Relaxed structures from a DFT study of S at the Σ9 (114)[1-10] symmetric tilt grain boundary in fcc Cu

They can include metastable forms and reference structures, such as a clean host or a free molecule. Learned potentials proposed many of the starting structures, and made any amorphous part.

A slab (216 Cu and 1 S atoms), relaxed in r2SCAN with the first 32 atoms held:
217
Lattice="10.1135 0 0 5.0567 10.727 0 0 0 35.8" pbc="T T F"
Cu 0.633 1.252 16.306
Cu 3.161 1.252 16.306
Cu 5.69 1.252 16.306
Cu 8.218 1.252 16.306
Cu 4.426 5.955 16.878
Cu 6.954 5.955 16.878
Cu 9.482 5.955 16.878
Cu 12.01 5.955 16.878
Cu 6.954 10.02 17.302
Cu 9.482 10.02 17.302
Cu 12.01 10.02 17.302
Cu 14.539 10.02 17.302
Cu 1.897 2.639 17.849
Cu 4.426 2.639 17.849
Cu 6.954 2.639 17.849
Cu 9.482 2.639 17.849
Cu 5.69 8.003 17.95
Cu 8.218 8.003 17.95
Cu 10.746 8.003 17.95
Cu 13.274 8.003 17.95
Cu 3.161 4.656 18.496
Cu 5.69 4.656 18.496
Cu 8.218 4.656 18.496
Cu 10.746 4.656 18.496
Cu 0.633 0.592 18.92
Cu 3.161 0.592 18.92
Cu 5.69 0.592 18.92
Cu 8.218 0.592 18.92
Cu 4.426 6.616 19.492
Cu 6.954 6.616 19.492
Cu 9.482 6.616 19.492
Cu 12.01 6.616 19.492
Cu 5.679 8.273 6.491
Cu 8.213 8.274 6.491
Cu 10.741 8.269 6.488
Cu 13.265 8.268 6.488
S 1.888 2.34 6.91
Cu 4.427 6.108 6.938
Cu 6.947 6.106 6.94
Cu 9.467 6.108 6.938
Cu 12.003 6.126 6.945
Cu 6.946 10.302 7.428
Cu 9.502 10.255 7.474
Cu 12.003 10.287 7.472
Cu 14.504 10.254 7.473
Cu 3.176 4.031 7.812
Cu 10.713 4.031 7.811
Cu 5.694 4.065 7.912
Cu 8.196 4.064 7.912
Cu 4.415 7.999 8.536
Cu 6.946 8.026 8.526
Cu 9.476 7.999 8.536
Cu 12.003 8.009 8.537
Cu 3.208 1.491 8.573
Cu 5.704 1.508 8.6
Cu 8.187 1.507 8.601
Cu 10.683 1.49 8.573
Cu 4.387 5.643 9.309
Cu 9.501 5.642 9.309
Cu 12 5.648 9.324
Cu 6.944 5.68 9.331
Cu 5.686 9.889 9.586
Cu 8.209 9.889 9.585
Cu 10.74 9.895 9.594
Cu 13.269 9.894 9.594
Cu 1.89 3.278 10.003
Cu 4.421 3.273 9.955
Cu 6.946 3.272 9.956
Cu 9.472 3.272 9.956
Cu 5.675 7.428 10.574
Cu 8.218 7.428 10.574
Cu 10.739 7.437 10.581
Cu 13.268 7.437 10.581
Cu 1.893 0.956 10.774
Cu 4.41 0.966 10.757
Cu 6.951 0.964 10.793
Cu 9.49 0.965 10.758
Cu 3.158 5.008 11.394
Cu 5.685 5.011 11.393
Cu 8.211 5.011 11.395
Cu 10.737 5.008 11.395
Cu 4.423 9.29 11.665
Cu 6.95 9.278 11.66
Cu 9.478 9.289 11.665
Cu 12.008 9.295 11.66
Cu 3.163 2.697 12.147
Cu 5.689 2.702 12.147
Cu 8.216 2.702 12.148
Cu 10.741 2.696 12.147
Cu 4.423 6.779 12.627
Cu 6.951 6.783 12.628
Cu 9.48 6.778 12.629
Cu 12.008 6.78 12.627
Cu 0.635 0.363 12.877
Cu 3.159 0.362 12.876
Cu 5.681 0.369 12.871
Cu 8.226 0.369 12.872
Cu 4.425 4.417 13.564
Cu 6.954 4.418 13.566
Cu 9.482 4.417 13.565
Cu 12.01 4.418 13.567
Cu 5.688 8.62 13.69
Cu 8.22 8.62 13.69
Cu 10.749 8.621 13.69
Cu 13.273 8.621 13.69
Cu 1.899 2.12 14.314
Cu 4.426 2.119 14.313
Cu 6.955 2.12 14.317
Cu 9.484 2.119 14.313
Cu 3.162 6.212 14.731
Cu 5.691 6.211 14.73
Cu 8.219 6.211 14.73
Cu 10.748 6.212 14.73
Cu 6.955 10.4 14.882
Cu 9.484 10.401 14.884
Cu 12.011 10.405 14.876
Cu 14.54 10.401 14.885
Cu 4.427 8.118 15.766
Cu 6.955 8.118 15.768
Cu 9.484 8.118 15.767
Cu 12.013 8.119 15.768
Cu 3.161 3.866 15.873
Cu 5.689 3.864 15.87
Cu 8.219 3.863 15.869
Cu 10.746 3.864 15.872
Cu 4.424 9.227 19.927
Cu 6.952 9.227 19.928
Cu 9.48 9.227 19.929
Cu 12.009 9.228 19.927
Cu 3.16 2.755 20.033
Cu 5.689 2.755 20.033
Cu 8.216 2.755 20.032
Cu 10.745 2.755 20.032
Cu 3.164 5.039 20.916
Cu 5.692 5.039 20.916
Cu 8.22 5.039 20.916
Cu 10.749 5.039 20.916
Cu 1.897 0.848 21.067
Cu 4.425 0.848 21.067
Cu 6.954 0.847 21.066
Cu 9.483 0.848 21.068
Cu 5.692 7.483 21.484
Cu 8.22 7.483 21.484
Cu 10.748 7.484 21.484
Cu 13.277 7.483 21.484
Cu 1.897 3.259 22.11
Cu 4.426 3.26 22.11
Cu 6.954 3.259 22.111
Cu 9.482 3.259 22.11
Cu 5.689 9.78 22.231
Cu 8.217 9.78 22.231
Cu 10.746 9.78 22.231
Cu 13.274 9.78 22.231
Cu 4.426 5.732 22.922
Cu 6.954 5.732 22.922
Cu 9.483 5.731 22.923
Cu 12.011 5.731 22.922
Cu 3.158 1.416 23.167
Cu 5.686 1.416 23.166
Cu 8.214 1.415 23.166
Cu 10.743 1.416 23.167
Cu 4.424 8.063 23.654
Cu 6.952 8.064 23.655
Cu 9.48 8.063 23.655
Cu 12.009 8.063 23.655
Cu 3.158 3.93 24.137
Cu 5.686 3.93 24.138
Cu 8.214 3.93 24.137
Cu 10.743 3.93 24.137
Cu 6.946 10.369 24.4
Cu 9.475 10.368 24.399
Cu 12.003 10.368 24.399
Cu 14.532 10.368 24.399
Cu 3.157 6.327 25.023
Cu 5.685 6.327 25.023
Cu 8.214 6.327 25.023
Cu 10.742 6.327 25.023
Cu 1.889 2.074 25.214
Cu 4.418 2.073 25.212
Cu 6.946 2.073 25.213
Cu 9.474 2.073 25.212
Cu 5.681 8.627 25.852
Cu 8.209 8.627 25.852
Cu 10.737 8.627 25.852
Cu 13.266 8.627 25.852
Cu 4.418 4.534 26.209
Cu 6.947 4.533 26.209
Cu 9.475 4.534 26.209
Cu 12.003 4.533 26.208
Cu 0.623 0.3 26.461
Cu 3.151 0.3 26.461
Cu 5.679 0.3 26.461
Cu 8.207 0.3 26.461
Cu 4.416 6.878 27.218
Cu 6.944 6.878 27.218
Cu 9.473 6.878 27.218
Cu 12.001 6.878 27.217
Cu 3.152 2.646 27.257
Cu 5.681 2.646 27.257
Cu 8.209 2.646 27.257
Cu 10.737 2.646 27.257
Cu 6.944 9.424 27.894
Cu 9.473 9.424 27.894
Cu 12.001 9.424 27.894
Cu 14.53 9.424 27.894
Cu 3.152 4.93 28.322
Cu 5.681 4.931 28.322
Cu 8.21 4.931 28.323
Cu 10.738 4.93 28.322
Cu 0.625 0.741 28.848
Cu 3.152 0.742 28.848
Cu 5.681 0.741 28.848
Cu 8.21 0.741 28.848
Cu 1.889 2.914 29.297
Cu 4.417 2.914 29.297
Cu 6.945 2.914 29.297
Cu 9.474 2.914 29.297

A slab (216 Cu and 1 S atoms), relaxed in r2SCAN with the first 32 atoms held:
217
Lattice="10.1135 0 0 5.0567 10.727 0 0 0 35.8" pbc="T T F"
Cu 0.633 1.252 16.306
Cu 3.161 1.252 16.306
Cu 5.69 1.252 16.306
Cu 8.218 1.252 16.306
Cu 4.426 5.955 16.878
Cu 6.954 5.955 16.878
Cu 9.482 5.955 16.878
Cu 12.01 5.955 16.878
Cu 6.954 10.02 17.302
Cu 9.482 10.02 17.302
Cu 12.01 10.02 17.302
Cu 14.539 10.02 17.302
Cu 1.897 2.639 17.849
Cu 4.426 2.639 17.849
Cu 6.954 2.639 17.849
Cu 9.482 2.639 17.849
Cu 5.69 8.003 17.95
Cu 8.218 8.003 17.95
Cu 10.746 8.003 17.95
Cu 13.274 8.003 17.95
Cu 3.161 4.656 18.496
Cu 5.69 4.656 18.496
Cu 8.218 4.656 18.496
Cu 10.746 4.656 18.496
Cu 0.633 0.592 18.92
Cu 3.161 0.592 18.92
Cu 5.69 0.592 18.92
Cu 8.218 0.592 18.92
Cu 4.426 6.616 19.492
Cu 6.954 6.616 19.492
Cu 9.482 6.616 19.492
Cu 12.01 6.616 19.492
S 12.006 7.228 5.064
Cu 10.674 8.358 6.396
Cu 13.331 8.363 6.397
Cu 5.705 8.306 6.509
Cu 8.186 8.306 6.509
Cu 12 5.962 6.872
Cu 4.437 6.095 6.954
Cu 6.944 6.115 6.954
Cu 9.45 6.094 6.954
Cu 6.946 10.317 7.492
Cu 9.472 10.299 7.489
Cu 12.002 10.318 7.498
Cu 14.533 10.3 7.49
Cu 3.158 4.026 7.924
Cu 10.731 4.025 7.925
Cu 5.681 4.059 7.91
Cu 8.208 4.059 7.911
Cu 4.401 8.02 8.517
Cu 6.946 8.009 8.548
Cu 9.491 8.019 8.517
Cu 12.002 7.998 8.485
Cu 3.154 1.514 8.601
Cu 5.678 1.524 8.588
Cu 8.213 1.524 8.588
Cu 10.737 1.514 8.602
Cu 4.411 5.668 9.325
Cu 6.945 5.663 9.341
Cu 9.479 5.668 9.325
Cu 12.001 5.663 9.288
Cu 5.688 9.893 9.603
Cu 8.206 9.893 9.603
Cu 10.743 9.885 9.581
Cu 13.264 9.884 9.581
Cu 1.888 3.264 9.965
Cu 4.423 3.263 9.962
Cu 6.945 3.264 9.952
Cu 9.467 3.263 9.962
Cu 5.677 7.439 10.579
Cu 8.216 7.438 10.579
Cu 10.747 7.435 10.562
Cu 13.259 7.435 10.562
Cu 1.893 0.964 10.79
Cu 4.426 0.955 10.778
Cu 6.949 0.957 10.776
Cu 9.473 0.954 10.778
Cu 3.15 5.009 11.389
Cu 5.679 5.007 11.395
Cu 8.216 5.008 11.395
Cu 10.744 5.01 11.389
Cu 4.416 9.287 11.658
Cu 6.95 9.287 11.67
Cu 9.485 9.287 11.658
Cu 12.007 9.289 11.66
Cu 3.164 2.701 12.146
Cu 5.69 2.697 12.148
Cu 8.213 2.698 12.148
Cu 10.741 2.701 12.146
Cu 4.418 6.781 12.623
Cu 6.951 6.78 12.629
Cu 9.484 6.781 12.623
Cu 12.008 6.783 12.622
Cu 0.632 0.366 12.879
Cu 3.163 0.366 12.878
Cu 5.691 0.365 12.879
Cu 8.217 0.365 12.879
Cu 4.425 4.419 13.567
Cu 6.954 4.418 13.561
Cu 9.482 4.419 13.567
Cu 12.01 4.417 13.561
Cu 5.687 8.621 13.688
Cu 8.221 8.621 13.688
Cu 10.749 8.622 13.69
Cu 13.274 8.622 13.69
Cu 1.899 2.121 14.314
Cu 4.427 2.121 14.315
Cu 6.956 2.121 14.317
Cu 9.485 2.121 14.314
Cu 3.161 6.211 14.728
Cu 5.689 6.213 14.729
Cu 8.22 6.213 14.728
Cu 10.749 6.212 14.727
Cu 6.956 10.401 14.883
Cu 9.485 10.401 14.883
Cu 12.013 10.402 14.884
Cu 14.541 10.401 14.884
Cu 4.425 8.117 15.767
Cu 6.954 8.119 15.764
Cu 9.484 8.117 15.767
Cu 12.011 8.118 15.768
Cu 3.16 3.864 15.871
Cu 5.689 3.864 15.869
Cu 8.216 3.865 15.869
Cu 10.746 3.864 15.871
Cu 4.425 9.227 19.928
Cu 6.953 9.227 19.929
Cu 9.481 9.227 19.928
Cu 12.01 9.227 19.928
Cu 3.162 2.755 20.032
Cu 5.689 2.755 20.033
Cu 8.218 2.755 20.034
Cu 10.747 2.755 20.033
Cu 3.163 5.039 20.916
Cu 5.691 5.039 20.916
Cu 8.22 5.039 20.916
Cu 10.748 5.039 20.916
Cu 1.897 0.848 21.067
Cu 4.426 0.847 21.067
Cu 6.954 0.847 21.067
Cu 9.483 0.847 21.067
Cu 5.692 7.484 21.484
Cu 8.22 7.484 21.484
Cu 10.748 7.483 21.484
Cu 13.276 7.484 21.484
Cu 1.897 3.26 22.11
Cu 4.425 3.259 22.11
Cu 6.954 3.26 22.111
Cu 9.483 3.259 22.11
Cu 5.69 9.78 22.232
Cu 8.218 9.78 22.232
Cu 10.746 9.78 22.231
Cu 13.275 9.78 22.231
Cu 4.425 5.732 22.922
Cu 6.954 5.732 22.922
Cu 9.482 5.732 22.922
Cu 12.011 5.732 22.923
Cu 3.158 1.416 23.167
Cu 5.687 1.416 23.167
Cu 8.215 1.416 23.167
Cu 10.744 1.416 23.168
Cu 4.424 8.064 23.654
Cu 6.952 8.064 23.655
Cu 9.481 8.064 23.654
Cu 12.009 8.064 23.655
Cu 3.158 3.931 24.138
Cu 5.686 3.93 24.137
Cu 8.215 3.93 24.137
Cu 10.743 3.93 24.137
Cu 6.947 10.369 24.4
Cu 9.475 10.369 24.4
Cu 12.004 10.369 24.399
Cu 14.532 10.369 24.399
Cu 3.157 6.328 25.023
Cu 5.685 6.328 25.024
Cu 8.213 6.328 25.023
Cu 10.742 6.328 25.023
Cu 1.889 2.074 25.213
Cu 4.418 2.074 25.213
Cu 6.946 2.074 25.213
Cu 9.474 2.074 25.213
Cu 5.681 8.628 25.852
Cu 8.21 8.628 25.852
Cu 10.738 8.628 25.852
Cu 13.266 8.628 25.852
Cu 4.418 4.534 26.209
Cu 6.947 4.534 26.208
Cu 9.475 4.534 26.209
Cu 12.003 4.534 26.209
Cu 0.623 0.301 26.461
Cu 3.152 0.301 26.461
Cu 5.68 0.301 26.461
Cu 8.208 0.301 26.461
Cu 4.416 6.879 27.218
Cu 6.945 6.879 27.218
Cu 9.473 6.879 27.218
Cu 12.001 6.879 27.218
Cu 3.153 2.646 27.257
Cu 5.681 2.646 27.257
Cu 8.21 2.646 27.258
Cu 10.737 2.646 27.257
Cu 6.945 9.424 27.894
Cu 9.473 9.425 27.894
Cu 12.002 9.424 27.894
Cu 14.53 9.425 27.893
Cu 3.152 4.931 28.323
Cu 5.681 4.931 28.322
Cu 8.209 4.931 28.322
Cu 10.738 4.931 28.322
Cu 0.625 0.742 28.848
Cu 3.153 0.742 28.849
Cu 5.682 0.742 28.848
Cu 8.21 0.742 28.848
Cu 1.889 2.915 29.297
Cu 4.417 2.915 29.297
Cu 6.946 2.915 29.297
Cu 9.474 2.915 29.298

A slab (216 Cu and 1 S atoms), relaxed in r2SCAN with the first 32 atoms held:
217
Lattice="10.1135 0 0 5.0567 10.727 0 0 0 35.8" pbc="T T F"
Cu 0.633 1.252 16.306
Cu 3.161 1.252 16.306
Cu 5.69 1.252 16.306
Cu 8.218 1.252 16.306
Cu 4.426 5.955 16.878
Cu 6.954 5.955 16.878
Cu 9.482 5.955 16.878
Cu 12.01 5.955 16.878
Cu 6.954 10.02 17.302
Cu 9.482 10.02 17.302
Cu 12.01 10.02 17.302
Cu 14.539 10.02 17.302
Cu 1.897 2.639 17.849
Cu 4.426 2.639 17.849
Cu 6.954 2.639 17.849
Cu 9.482 2.639 17.849
Cu 5.69 8.003 17.95
Cu 8.218 8.003 17.95
Cu 10.746 8.003 17.95
Cu 13.274 8.003 17.95
Cu 3.161 4.656 18.496
Cu 5.69 4.656 18.496
Cu 8.218 4.656 18.496
Cu 10.746 4.656 18.496
Cu 0.633 0.592 18.92
Cu 3.161 0.592 18.92
Cu 5.69 0.592 18.92
Cu 8.218 0.592 18.92
Cu 4.426 6.616 19.492
Cu 6.954 6.616 19.492
Cu 9.482 6.616 19.492
Cu 12.01 6.616 19.492
Cu 5.681 8.277 6.5
Cu 8.21 8.278 6.5
Cu 10.738 8.278 6.5
Cu 13.267 8.277 6.5
Cu 4.418 6.105 6.949
Cu 6.946 6.105 6.95
Cu 12.003 6.105 6.95
Cu 9.475 6.105 6.95
Cu 6.945 10.294 7.476
Cu 9.474 10.294 7.476
Cu 12.002 10.294 7.476
Cu 14.531 10.294 7.476
Cu 3.152 4.061 7.904
Cu 5.681 4.061 7.904
Cu 8.209 4.06 7.904
Cu 10.738 4.061 7.904
Cu 4.417 8.009 8.54
Cu 6.945 8.009 8.54
Cu 9.474 8.009 8.541
Cu 12.002 8.009 8.54
Cu 3.152 1.515 8.581
Cu 5.681 1.515 8.58
Cu 8.209 1.515 8.58
Cu 10.737 1.515 8.58
Cu 4.416 5.664 9.337
Cu 6.944 5.664 9.337
Cu 9.473 5.664 9.337
Cu 12.001 5.664 9.337
Cu 5.683 9.897 9.59
Cu 8.211 9.897 9.59
Cu 10.74 9.897 9.589
Cu 13.268 9.897 9.59
Cu 1.889 3.264 9.946
Cu 4.417 3.264 9.946
Cu 6.945 3.264 9.946
Cu 9.474 3.264 9.946
Cu 5.682 7.437 10.585
Cu 8.21 7.437 10.585
Cu 10.739 7.437 10.585
Cu 13.267 7.438 10.585
Cu 1.893 0.964 10.775
Cu 4.421 0.964 10.775
Cu 6.95 0.964 10.775
Cu 9.478 0.964 10.775
Cu 3.155 5.005 11.399
Cu 5.683 5.005 11.399
Cu 8.211 5.005 11.399
Cu 10.74 5.005 11.399
Cu 4.422 9.294 11.661
Cu 6.95 9.294 11.661
Cu 9.479 9.294 11.661
Cu 12.007 9.294 11.661
Cu 3.16 2.7 12.144
Cu 5.688 2.7 12.143
Cu 8.217 2.7 12.143
Cu 10.745 2.7 12.144
Cu 4.422 6.779 12.63
Cu 6.951 6.779 12.63
Cu 9.479 6.779 12.631
Cu 12.008 6.779 12.631
Cu 0.633 0.369 12.876
Cu 3.161 0.368 12.876
Cu 5.69 0.368 12.876
Cu 8.218 0.368 12.876
Cu 4.426 4.416 13.568
Cu 6.954 4.416 13.568
Cu 9.482 4.417 13.567
Cu 12.01 4.417 13.567
Cu 5.69 8.622 13.688
Cu 8.218 8.623 13.688
Cu 10.747 8.622 13.688
Cu 13.275 8.623 13.689
Cu 1.899 2.12 14.314
Cu 4.428 2.119 14.314
Cu 6.956 2.119 14.313
Cu 9.484 2.12 14.314
Cu 3.162 6.211 14.732
Cu 5.69 6.211 14.73
Cu 8.218 6.211 14.731
Cu 10.747 6.211 14.731
Cu 6.956 10.402 14.883
Cu 9.484 10.402 14.883
Cu 12.012 10.402 14.882
Cu 14.541 10.402 14.883
Cu 4.426 8.118 15.766
Cu 6.954 8.118 15.766
Cu 9.482 8.118 15.766
Cu 12.011 8.118 15.766
Cu 3.161 3.864 15.871
Cu 5.689 3.862 15.872
Cu 8.217 3.864 15.871
Cu 10.746 3.863 15.871
Cu 4.424 9.227 19.93
Cu 6.954 9.228 19.929
Cu 9.481 9.228 19.925
Cu 12.009 9.227 19.925
Cu 3.163 2.755 20.034
Cu 5.69 2.754 20.034
Cu 8.217 2.755 20.035
Cu 10.746 2.755 20.032
Cu 3.162 5.039 20.915
Cu 5.692 5.037 20.915
Cu 8.222 5.038 20.915
Cu 10.748 5.04 20.915
Cu 1.897 0.849 21.07
Cu 4.425 0.847 21.068
Cu 6.955 0.848 21.068
Cu 9.483 0.849 21.07
Cu 5.692 7.481 21.487
Cu 8.22 7.482 21.481
Cu 10.748 7.484 21.482
Cu 13.277 7.483 21.482
Cu 1.897 3.259 22.11
Cu 4.426 3.26 22.115
Cu 6.953 3.261 22.115
Cu 9.483 3.26 22.11
Cu 5.689 9.781 22.228
Cu 8.219 9.78 22.232
Cu 10.746 9.779 22.229
Cu 13.273 9.78 22.232
Cu 4.425 5.727 22.92
Cu 6.954 5.728 22.92
Cu 9.483 5.729 22.924
Cu 12.01 5.729 22.923
Cu 3.156 1.42 23.171
Cu 5.686 1.418 23.168
Cu 8.217 1.42 23.171
Cu 10.744 1.421 23.173
Cu 4.425 8.062 23.65
Cu 6.952 8.062 23.651
Cu 9.478 8.06 23.651
Cu 12.011 8.06 23.652
Cu 3.153 3.931 24.142
Cu 5.686 3.929 24.149
Cu 8.219 3.93 24.142
Cu 10.743 3.928 24.138
Cu 6.944 10.37 24.395
Cu 9.475 10.371 24.394
Cu 12.004 10.371 24.394
Cu 14.535 10.37 24.396
Cu 3.16 6.321 25.018
Cu 5.685 6.318 25.02
Cu 8.21 6.321 25.017
Cu 10.742 6.32 25.02
Cu 1.887 2.082 25.226
Cu 4.413 2.074 25.219
Cu 6.951 2.074 25.219
Cu 9.477 2.082 25.226
Cu 5.681 8.623 25.844
Cu 8.205 8.628 25.839
Cu 10.738 8.631 25.829
Cu 13.271 8.628 25.84
Cu 4.408 4.52 26.218
Cu 6.958 4.52 26.218
Cu 9.488 4.532 26.23
Cu 11.99 4.532 26.23
Cu 0.624 0.3 26.458
Cu 3.148 0.296 26.452
Cu 5.68 0.3 26.455
Cu 8.212 0.296 26.452
Cu 4.419 6.871 27.209
Cu 6.943 6.871 27.208
Cu 9.468 6.892 27.185
Cu 12.007 6.892 27.184
Cu 3.13 2.634 27.287
Cu 5.681 2.635 27.252
Cu 8.232 2.633 27.287
Cu 10.738 2.647 27.302
Cu 6.949 9.406 27.884
Cu 9.474 9.415 27.878
Cu 12 9.415 27.877
Cu 14.527 9.406 27.884
Cu 3.176 4.932 28.323
Cu 5.682 4.914 28.325
Cu 8.188 4.932 28.323
Cu 10.739 5.043 28.364
Cu 0.625 0.701 28.83
Cu 3.155 0.726 28.836
Cu 5.681 0.706 28.846
Cu 8.208 0.725 28.836
Cu 4.44 2.878 29.297
Cu 6.922 2.878 29.297
Cu 1.954 2.86 29.424
Cu 9.409 2.859 29.424
S 10.736 4.282 30.442

A slab (215 Cu and 1 S atoms), relaxed in r2SCAN with the first 32 atoms held:
216
Lattice="10.1135 0 0 5.0567 10.727 0 0 0 35.8" pbc="T T F"
Cu 0.633 1.252 16.306
Cu 3.161 1.252 16.306
Cu 5.69 1.252 16.306
Cu 8.218 1.252 16.306
Cu 4.426 5.955 16.878
Cu 6.954 5.955 16.878
Cu 9.482 5.955 16.878
Cu 12.01 5.955 16.878
Cu 6.954 10.02 17.302
Cu 9.482 10.02 17.302
Cu 12.01 10.02 17.302
Cu 14.539 10.02 17.302
Cu 1.897 2.639 17.849
Cu 4.426 2.639 17.849
Cu 6.954 2.639 17.849
Cu 9.482 2.639 17.849
Cu 5.69 8.003 17.95
Cu 8.218 8.003 17.95
Cu 10.746 8.003 17.95
Cu 13.274 8.003 17.95
Cu 3.161 4.656 18.496
Cu 5.69 4.656 18.496
Cu 8.218 4.656 18.496
Cu 10.746 4.656 18.496
Cu 0.633 0.592 18.92
Cu 3.161 0.592 18.92
Cu 5.69 0.592 18.92
Cu 8.218 0.592 18.92
Cu 4.426 6.616 19.492
Cu 6.954 6.616 19.492
Cu 9.482 6.616 19.492
Cu 12.01 6.616 19.492
Cu 5.68 8.278 6.501
Cu 8.209 8.279 6.501
Cu 10.738 8.279 6.5
Cu 13.266 8.279 6.5
Cu 6.945 6.106 6.95
Cu 9.474 6.106 6.949
Cu 12.002 6.106 6.95
Cu 4.417 6.106 6.95
Cu 6.944 10.295 7.475
Cu 9.473 10.295 7.475
Cu 12.001 10.295 7.475
Cu 14.53 10.295 7.475
Cu 3.151 4.061 7.903
Cu 5.68 4.061 7.904
Cu 8.208 4.061 7.904
Cu 10.737 4.061 7.903
Cu 4.416 8.009 8.541
Cu 6.944 8.01 8.541
Cu 9.473 8.01 8.54
Cu 12.001 8.01 8.54
Cu 3.151 1.516 8.578
Cu 5.68 1.516 8.579
Cu 8.208 1.515 8.58
Cu 10.736 1.516 8.579
Cu 4.415 5.664 9.337
Cu 6.943 5.664 9.337
Cu 9.472 5.664 9.336
Cu 12 5.664 9.337
Cu 5.682 9.897 9.589
Cu 8.21 9.897 9.589
Cu 10.739 9.897 9.589
Cu 13.267 9.897 9.589
Cu 1.888 3.264 9.945
Cu 4.416 3.264 9.946
Cu 6.944 3.264 9.946
Cu 9.473 3.264 9.945
Cu 5.681 7.437 10.585
Cu 8.21 7.438 10.584
Cu 10.738 7.437 10.585
Cu 13.266 7.437 10.585
Cu 1.892 0.964 10.774
Cu 4.42 0.964 10.774
Cu 6.949 0.964 10.774
Cu 9.477 0.964 10.774
Cu 3.154 5.005 11.399
Cu 5.682 5.005 11.399
Cu 8.21 5.005 11.399
Cu 10.739 5.005 11.398
Cu 4.421 9.294 11.661
Cu 6.95 9.294 11.661
Cu 9.478 9.294 11.661
Cu 12.006 9.294 11.661
Cu 3.159 2.7 12.143
Cu 5.687 2.7 12.143
Cu 8.216 2.7 12.143
Cu 10.744 2.7 12.144
Cu 4.422 6.78 12.631
Cu 6.951 6.78 12.63
Cu 9.479 6.78 12.631
Cu 12.007 6.78 12.631
Cu 0.632 0.368 12.875
Cu 3.161 0.369 12.875
Cu 5.689 0.368 12.876
Cu 8.218 0.368 12.875
Cu 4.425 4.416 13.568
Cu 6.952 4.416 13.567
Cu 9.481 4.417 13.566
Cu 12.009 4.417 13.567
Cu 5.689 8.623 13.688
Cu 8.218 8.623 13.688
Cu 10.746 8.623 13.688
Cu 13.274 8.623 13.688
Cu 1.899 2.12 14.315
Cu 4.427 2.12 14.313
Cu 6.956 2.12 14.313
Cu 9.484 2.12 14.314
Cu 3.161 6.212 14.731
Cu 5.689 6.211 14.73
Cu 8.218 6.211 14.731
Cu 10.746 6.211 14.731
Cu 6.956 10.402 14.882
Cu 9.484 10.402 14.882
Cu 12.012 10.402 14.882
Cu 14.541 10.402 14.882
Cu 4.424 8.119 15.766
Cu 6.953 8.119 15.766
Cu 9.48 8.119 15.766
Cu 12.009 8.119 15.766
Cu 3.159 3.864 15.871
Cu 5.687 3.862 15.872
Cu 8.215 3.863 15.87
Cu 10.744 3.864 15.87
Cu 4.428 9.23 19.93
Cu 6.954 9.229 19.93
Cu 9.482 9.228 19.928
Cu 12.013 9.229 19.928
Cu 3.161 2.755 20.031
Cu 5.691 2.753 20.032
Cu 8.221 2.754 20.032
Cu 10.748 2.754 20.03
Cu 3.16 5.038 20.914
Cu 5.691 5.037 20.916
Cu 8.223 5.038 20.915
Cu 10.749 5.037 20.91
Cu 1.896 0.848 21.071
Cu 4.424 0.847 21.069
Cu 6.956 0.848 21.069
Cu 9.485 0.849 21.072
Cu 5.691 7.49 21.485
Cu 8.221 7.488 21.482
Cu 10.748 7.48 21.486
Cu 13.276 7.488 21.481
Cu 1.895 3.257 22.107
Cu 4.422 3.254 22.106
Cu 6.957 3.254 22.106
Cu 9.485 3.257 22.108
Cu 5.689 9.79 22.249
Cu 8.212 9.786 22.243
Cu 10.745 9.777 22.224
Cu 13.28 9.786 22.243
Cu 4.421 5.732 22.913
Cu 6.959 5.732 22.914
Cu 9.487 5.726 22.919
Cu 12.005 5.727 22.919
Cu 3.148 1.415 23.177
Cu 5.687 1.415 23.166
Cu 8.226 1.416 23.175
Cu 10.744 1.422 23.179
Cu 4.423 8.073 23.651
Cu 6.953 8.072 23.651
Cu 9.479 8.059 23.651
Cu 12.01 8.061 23.652
Cu 3.15 3.919 24.131
Cu 5.686 3.924 24.121
Cu 8.222 3.919 24.13
Cu 10.743 3.922 24.14
Cu 6.93 10.38 24.45
Cu 9.473 10.37 24.39
Cu 12.009 10.371 24.39
Cu 14.55 10.382 24.45
Cu 3.153 6.318 25.005
Cu 5.685 6.32 24.995
Cu 8.218 6.319 25.006
Cu 10.742 6.326 25.03
Cu 1.878 2.065 25.248
Cu 4.413 2.074 25.212
Cu 6.952 2.074 25.213
Cu 9.487 2.065 25.249
Cu 5.682 8.622 25.838
Cu 8.21 8.628 25.842
Cu 10.738 8.634 25.829
Cu 13.269 8.628 25.84
Cu 4.422 4.521 26.188
Cu 6.946 4.52 26.188
Cu 9.473 4.533 26.209
Cu 12.006 4.534 26.209
Cu 5.681 0.301 26.444
Cu 3.17 0.298 26.474
Cu 8.193 0.297 26.475
Cu 0.624 0.315 26.617
Cu 5.682 2.642 27.248
Cu 4.421 6.848 27.176
Cu 6.943 6.848 27.177
Cu 9.467 6.91 27.209
Cu 12.01 6.91 27.209
Cu 3.146 2.65 27.272
Cu 8.218 2.649 27.273
Cu 10.739 2.67 27.318
Cu 4.366 9.262 27.901
Cu 6.995 9.264 27.9
Cu 9.486 9.436 27.883
Cu 11.989 9.435 27.882
Cu 5.682 4.914 28.308
Cu 3.172 4.97 28.301
Cu 8.192 4.969 28.302
Cu 10.739 5.008 28.308
Cu 5.682 0.741 28.826
Cu 2.971 0.771 28.869
Cu 8.392 0.77 28.87
S 0.624 0.014 29.052
Cu 4.412 2.898 29.287
Cu 6.952 2.897 29.287
Cu 1.908 3.113 29.317
Cu 9.456 3.112 29.317
